Relaxed surfaces of Zr7Rh3B16 (R-3m)

Miller indices refer to the conventional cell with roughly a = 3.2 Å, c = 187.6 Å. A slab's termination, or an adsorbate's site, needn't be the most stable one. Unless it was free, the lattice is the bulk crystal's, which may come from another functional.

A (0001) slab (32 B, 6 Rh and 14 Zr atoms), relaxed in r2SCAN with the first 44 atoms held:
52
Lattice="3.1744 0 0 -1.5872 2.7491 0 0 0 75.3705" pbc="T T F"
B 1.587 0.916 12.276
B 0 1.833 12.273
Zr 0 0 14.054
B 1.587 0.916 15.826
B 0 1.833 15.825
Zr 0 0 17.598
B 1.587 0.916 19.372
B 0 1.833 19.372
Zr 0 0 21.146
B 1.587 0.916 22.919
B 0 1.833 22.918
Zr 0 0 24.692
B 1.587 0.916 26.465
B 0 1.833 26.464
Zr 0 0 28.238
B 1.587 0.916 30.01
B 0 1.833 30.01
Zr 0 0 31.783
B 1.587 0.916 33.556
B 0 1.833 33.556
Zr 0 0 35.329
B 1.587 0.916 37.102
B 0 1.833 37.102
Zr 0 0 38.874
B 1.587 0.916 40.648
B 0 1.833 40.648
Zr 0 0 42.421
B 1.587 0.916 44.194
B 0 1.833 44.194
Zr 0 0 45.966
B 1.587 0.916 47.741
B 0 1.833 47.74
Zr 0 0 49.515
B 1.587 0.916 51.287
B 0 1.833 51.286
Zr 0 0 53.058
B 1.587 0.916 54.839
B 0 1.833 54.836
Zr 0 0 56.63
B 1.587 0.916 58.402
B 0 1.833 58.369
Rh 0 0 59.612
Rh 1.587 0.916 61.721
B 0 0 62.753
Rh 0 0 7.547
B 1.587 0.916 8.668
B 0 1.833 8.668
Zr 0 0 10.508
Rh 0 1.833 63.77
Rh 0 0 65.764
B 0 1.833 66.805
Rh 1.587 0.916 67.793
